Relaxed surfaces of Bi2Ge2O7 (Fd-3m)

Miller indices refer to the conventional cell with roughly a = 10.1 Å. A slab's termination, or an adsorbate's site, needn't be the most stable one. Unless it was free, the lattice is the bulk crystal's, which may come from another functional.

A (100) slab (12 Bi, 12 Ge and 42 O atoms), relaxed in r2SCAN with the first 34 atoms held:
66
Lattice="7.1836 0 0 0 7.1836 0 0 0 30.9685" pbc="T T F"
O 1.796 0 11.59
Ge 0 0 12.31
Ge 3.592 0 12.31
Bi 0 3.592 12.31
Bi 3.592 3.592 12.31
O 5.388 0 13.029
O 0.389 1.407 13.579
O 3.203 1.407 13.579
O 5.388 3.592 13.579
O 0.389 5.777 13.579
O 3.203 5.777 13.579
O 1.796 3.592 14.13
Ge 1.796 1.796 14.849
Bi 5.388 1.796 14.849
Ge 1.796 5.388 14.849
Bi 5.388 5.388 14.849
O 1.796 0 15.569
O 5.388 0 16.119
O 0.389 2.185 16.119
O 3.203 2.185 16.119
O 0.389 4.999 16.119
O 3.203 4.999 16.119
O 5.388 3.592 16.669
Bi 0 0 17.389
Bi 3.592 0 17.389
Ge 0 3.592 17.389
Ge 3.592 3.592 17.389
O 1.796 3.592 18.109
O 1.796 0 18.659
O 3.981 2.185 18.659
O 6.795 2.185 18.659
O 3.981 4.999 18.659
O 6.795 4.999 18.659
O 5.388 0 19.209
Bi 6.459 7.078 7.469
O 1.292 0.141 7.972
O 6.66 5.277 8.536
O 6.635 2.029 8.624
O 3.982 4.79 8.746
O 5.096 0.113 9.168
Bi 1.445 1.643 9.534
Bi 2.177 5.486 9.598
Ge 5.372 5.314 9.816
Ge 5.459 1.712 10.007
O 5.437 3.513 10.604
O 1.754 3.665 10.717
O 6.904 1.35 11.062
O 4.026 1.456 11.12
O 3.936 5.776 11.1
O 6.669 5.745 11.159
Ge 5.342 1.899 19.774
Bi 1.866 5.159 19.825
Ge 5.384 5.335 19.842
Bi 1.716 1.698 20.511
O 5.563 3.577 20.572
O 3.979 5.7 21.049
O 4.139 1.487 21.102
O 6.669 5.733 21.166
O 6.936 1.276 21.597
O 1.409 3.613 21.573
Ge 3.842 7.178 22.003
O 2.121 0.227 22.125
Bi 6.77 3.916 22.529
Ge 6.75 6.962 22.526
O 5.086 7.116 23.219
O 0.266 5.796 23.585

A (100) slab (12 Bi, 12 Ge and 42 O atoms), relaxed in r2SCAN with the first 28 atoms held:
66
Lattice="7.1836 0 0 0 7.1836 0 0 0 29.6986" pbc="T T F"
O 5.388 0 11.59
Bi 1.796 1.796 12.31
Ge 5.388 1.796 12.31
Bi 1.796 5.388 12.31
Ge 5.388 5.388 12.31
O 5.388 3.592 13.029
O 3.981 1.407 13.579
O 6.795 1.407 13.579
O 1.796 3.592 13.579
O 3.981 5.777 13.579
O 6.795 5.777 13.579
O 1.796 0 14.13
Ge 0 0 14.849
Ge 3.592 0 14.849
Bi 0 3.592 14.849
Bi 3.592 3.592 14.849
O 5.388 0 15.569
O 0.389 1.407 16.119
O 3.203 1.407 16.119
O 5.388 3.592 16.119
O 0.389 5.777 16.119
O 3.203 5.777 16.119
O 1.796 3.592 16.669
Ge 1.796 1.796 17.389
Bi 5.388 1.796 17.389
Ge 1.796 5.388 17.389
Bi 5.388 5.388 17.389
O 1.796 0 18.109
Bi 5.388 2.596 7.473
O 1.796 7.139 7.844
O 5.388 0.58 7.918
Ge 1.796 5.465 8.087
O 0.261 4.878 8.472
O 3.331 4.878 8.472
O 0.176 2.314 8.587
O 3.415 2.314 8.587
O 5.388 3.697 9.305
Bi 3.701 0.335 9.514
Bi 7.074 0.335 9.514
Ge 3.63 3.611 9.925
Ge 7.145 3.611 9.925
O 1.796 3.613 10.517
O 1.796 0.099 10.723
O 3.977 2.15 11.086
O 6.798 2.15 11.086
O 3.93 4.952 11.144
O 6.845 4.952 11.144
O 0.385 2.15 18.612
O 3.206 2.15 18.612
O 0.339 4.952 18.554
O 3.253 4.952 18.554
O 5.388 0.099 18.976
O 5.388 3.613 19.182
Ge 0.038 3.611 19.774
Ge 3.553 3.611 19.774
Bi 0.109 0.335 20.184
Bi 3.483 0.335 20.184
O 1.796 3.697 20.394
O 3.768 2.314 21.112
O 7.007 2.314 21.112
O 3.853 4.878 21.227
O 6.923 4.878 21.227
Ge 5.388 5.465 21.611
O 1.796 0.58 21.781
O 5.388 7.139 21.854
Bi 1.796 2.596 22.226

A (210) slab (20 Bi, 20 Ge and 70 O atoms), relaxed in r2SCAN with the first 44 atoms held:
110
Lattice="10.1591 0 0 -5.0795 11.3582 0 0 0 26.1401" pbc="T T F"
O 8.889 1.212 10.959
O -1.82 7.383 11.205
O 1.27 7.383 11.205
O 4.36 7.383 11.205
O 3.81 2.196 11.451
O 6.349 1.458 11.697
Bi 2.54 0 11.773
Ge 7.619 0 11.773
Bi 0 5.679 11.773
Ge 5.08 5.679 11.773
O 3.81 9.901 11.849
O -3.81 9.162 12.095
O -1.27 3.975 12.341
O 1.82 3.975 12.341
O 5.799 3.975 12.341
O 1.27 10.147 12.587
O -1.27 9.408 12.833
Bi 0 2.272 12.909
Ge 5.08 2.272 12.909
Ge -2.54 7.951 12.909
Bi 2.54 7.951 12.909
O 6.349 6.493 12.985
O 3.81 5.755 13.231
O 1.27 0.568 13.477
O 4.36 0.568 13.477
O 8.339 0.568 13.477
O -1.27 6.739 13.723
Ge 2.54 4.543 14.045
Bi 7.619 4.543 14.045
O 1.27 6.001 13.969
Ge 0 10.222 14.045
Bi 5.08 10.222 14.045
O 3.81 3.086 14.121
O 6.349 2.347 14.367
O -3.26 8.519 14.613
O 0.72 8.519 14.613
O 3.81 8.519 14.613
O 1.27 3.332 14.859
O 8.889 2.594 15.105
Bi 2.54 1.136 15.181
Ge 7.619 1.136 15.181
Ge 0 6.815 15.181
Bi 5.08 6.815 15.181
O 1.27 11.036 15.257
O 0.586 5.378 7.37
Bi 5.224 7.883 7.544
O 3.548 6.615 7.637
O 1.715 9.309 7.757
O 6.678 6.375 7.862
O 1.203 1.124 8.226
O 8.845 0.258 8.298
Bi -3.158 10.574 8.3
Bi 1.619 7.13 8.415
Bi 4.689 4.618 8.623
Ge -0.023 4.42 8.664
O -1.124 7.839 8.836
Ge 2.789 10.261 8.755
O -0.756 2.842 8.885
O 6.125 3.008 8.852
O 3.335 2.874 9.075
O 3.939 8.96 9.203
Ge -2.544 6.828 9.417
Ge -0.121 1.162 9.457
O -1.381 5.262 9.544
O 6.338 8.293 9.467
O -1.598 10.855 9.633
Bi 4.944 1.364 9.656
O 1.269 4.593 9.89
O -4.407 10.739 10.083
O 1.817 10.77 10.138
O 6.339 5.588 10.32
Bi 7.513 3.451 10.489
O 3.849 4.82 10.613
Bi -0.265 8.943 10.589
Ge 2.501 3.398 10.679
Ge 5.057 8.996 10.741
O 1.25 1.942 10.808
O -1.33 10.344 15.38
O 3.296 5.183 15.631
O -0.746 5.144 15.742
O 3.757 11.301 16.109
Ge -0.024 3.441 16.222
O -1.353 7.56 16.245
Ge -2.452 9.162 16.204
O -3.891 10.551 16.187
O 6.576 5.112 16.375
Bi 1.878 9.545 16.648
O 1.212 6.796 16.698
O 6.898 1.727 16.761
O 0.677 1.811 16.862
O 6.346 7.867 17.109
Bi 5.109 3.411 17.158
Ge 2.436 5.536 17.15
O 1.211 4.201 17.385
O 3.712 7.237 17.418
Ge -0.038 0.144 17.547
Bi -1.987 5.833 17.502
O 3.579 1.62 17.747
O -1.263 3.614 17.659
Ge 4.887 8.377 17.833
O -2.026 9.46 17.915
O 0.714 10.448 18.106
Ge 7.813 2.273 18.151
O 3.546 4.691 18.274
O 4.359 9.889 18.335
O 8.927 1.07 18.705
Bi 1.807 2.395 18.716
O 1.321 0.3 18.761
Bi -1.123 11.006 18.844
O 6.455 3.126 18.886

A (110) slab (12 Bi, 12 Ge and 42 O atoms), relaxed in r2SCAN with the first 22 atoms held:
66
Lattice="7.1836 0 0 0 10.1591 0 0 0 23.8285" pbc="T T F"
Ge 0 0 10.822
Ge 3.592 0 10.822
O 1.796 0.72 10.822
O 5.388 3.26 10.822
O 1.796 3.81 10.822
Bi 0 5.08 10.822
Bi 3.592 5.08 10.822
O 5.388 6.349 10.822
O 1.796 6.9 10.822
O 5.388 9.439 10.822
O 3.981 1.27 12.229
O 6.795 1.27 12.229
O 0.389 8.889 12.229
O 3.203 8.889 12.229
Bi 1.796 2.54 12.618
Ge 5.388 2.54 12.618
Ge 1.796 7.619 12.618
Bi 5.388 7.619 12.618
O 3.981 3.81 13.007
O 6.795 3.81 13.007
O 0.389 6.349 13.007
O 3.203 6.349 13.007
O 1.796 4.691 6.948
O 5.388 5.469 6.948
O 1.796 1.333 7.134
O 5.388 8.826 7.134
Bi 0 0 7.176
Bi 3.592 0 7.176
O 5.388 1.658 7.325
O 1.796 8.501 7.325
Ge 0 5.08 7.494
Ge 3.592 5.08 7.494
O 3.934 3.727 8.592
O 6.841 3.727 8.592
O 0.342 6.432 8.592
O 3.249 6.432 8.592
Bi 1.796 2.315 9.037
Ge 5.388 2.402 8.995
Ge 1.796 7.757 8.995
Bi 5.388 7.844 9.037
O 3.938 1.215 9.374
O 6.837 1.215 9.374
O 0.346 8.944 9.374
O 3.246 8.944 9.374
O 5.388 1.802 14.302
O 1.796 8.357 14.302
O 1.796 4.319 14.446
Ge 0 5.08 14.425
Ge 3.592 5.08 14.425
O 5.388 5.84 14.446
O 1.796 1.512 14.861
O 5.388 8.647 14.861
Bi 0 0 15.052
Bi 3.592 0 15.052
O 4.012 3.846 15.757
O 6.763 3.846 15.757
O 0.42 6.313 15.757
O 3.171 6.313 15.757
Ge 5.388 2.56 15.922
Ge 1.796 7.599 15.922
Bi 1.796 3 16.33
Bi 5.388 7.159 16.33
O 4.036 1.496 16.603
O 6.739 1.496 16.603
O 0.444 8.663 16.603
O 3.147 8.663 16.603

A (331) slab (20 Bi, 20 Ge and 70 O atoms), relaxed in r2SCAN with the first 44 atoms held:
110
Lattice="7.1836 0 0 3.5918 15.6562 0 0 0 26.0355" pbc="T T F"
O 5.388 5.645 10.978
Ge 3.592 4.944 11.144
Ge 7.184 4.944 11.144
Ge 5.388 12.772 11.144
Bi 8.979 12.772 11.144
O 1.796 4.244 11.309
O 3.981 11.625 11.813
O 6.795 11.625 11.813
O 5.388 1.771 11.891
O 1.796 1.236 12.018
O 3.203 6.503 12.222
O 7.573 6.503 12.222
Bi 0 0 12.309
Bi 3.592 0 12.309
Ge 1.796 7.828 12.309
Bi 5.388 7.828 12.309
O 3.203 9.153 12.396
O 7.573 9.153 12.396
O 8.979 14.42 12.6
O 5.388 13.885 12.726
O 3.981 4.031 12.804
O 6.795 4.031 12.804
O 8.979 11.413 13.309
Bi 1.796 2.884 13.474
Ge 5.388 2.884 13.474
Ge 3.592 10.712 13.474
Ge 7.184 10.712 13.474
O 5.388 10.012 13.639
O 3.981 1.737 14.144
O 6.795 1.737 14.144
O 1.796 7.54 14.222
O 5.388 7.004 14.348
Bi 3.592 5.768 14.64
Bi 7.184 5.768 14.64
O 3.981 12.271 14.552
O 6.795 12.271 14.552
Ge 5.388 13.596 14.64
Bi 8.979 13.596 14.64
O 3.981 14.921 14.727
O 6.795 14.921 14.727
O 1.796 4.532 14.931
O 5.388 3.997 15.057
O 3.203 9.799 15.135
O 7.573 9.799 15.135
O 5.388 5.556 7.196
Bi 8.979 12.602 7.313
O 1.796 5.797 7.402
O 4.009 11.054 7.509
O 6.766 11.054 7.509
Bi 3.573 4.304 7.735
Bi 7.202 4.304 7.735
O 3.998 13.582 7.718
O 6.778 13.582 7.718
O 1.796 2.949 7.805
Ge 5.388 12.188 7.859
O 5.388 2.664 8.115
O 3.253 8.074 8.241
O 7.523 8.074 8.241
O 8.979 14.456 8.616
Ge 1.796 7.028 8.818
Bi 5.388 7.039 8.762
O 5.388 15.613 8.79
Ge 3.688 14.865 8.964
Ge 7.088 14.865 8.964
O 8.979 11.715 9.143
Bi 3.519 9.926 9.419
Bi 7.256 9.926 9.419
O 3.25 5.746 9.484
O 7.526 5.746 9.484
O 5.388 11.851 9.617
O 3.987 0.786 9.79
O 6.789 0.786 9.79
Bi 1.796 2.085 9.788
Ge 5.388 2.179 9.88
O 3.944 3.384 10.116
O 6.831 3.384 10.116
O 5.388 9.016 10.061
O 8.979 7.997 10.433
O 3.934 13.973 10.539
O 6.842 13.973 10.539
O 1.796 1.604 15.673
Bi 5.388 8.958 15.746
Ge 3.599 0.807 15.798
Ge 7.176 0.807 15.798
Ge 8.979 8.802 15.824
O 5.388 0.17 16.043
O 5.388 13.226 16.437
O 3.266 7.486 16.473
O 7.51 7.486 16.473
Ge 5.388 3.584 16.771
O 3.984 2.402 16.851
O 6.791 2.402 16.851
O 8.979 13.191 16.912
Bi 1.796 3.377 17.007
O 3.981 4.844 17.229
O 6.794 4.844 17.229
Bi 3.59 11.654 17.181
Bi 7.185 11.654 17.181
O 8.979 9.838 17.327
O 5.388 10.431 17.422
O 4.02 15.597 17.385
O 6.755 15.597 17.385
Ge 3.608 6.494 17.923
Ge 7.168 6.494 17.923
Ge 5.388 14.336 17.87
Bi 8.979 14.835 18.156
O 5.388 6.961 18.397
O 1.796 6.155 18.488
O 3.98 13.429 18.65
O 6.795 13.429 18.65
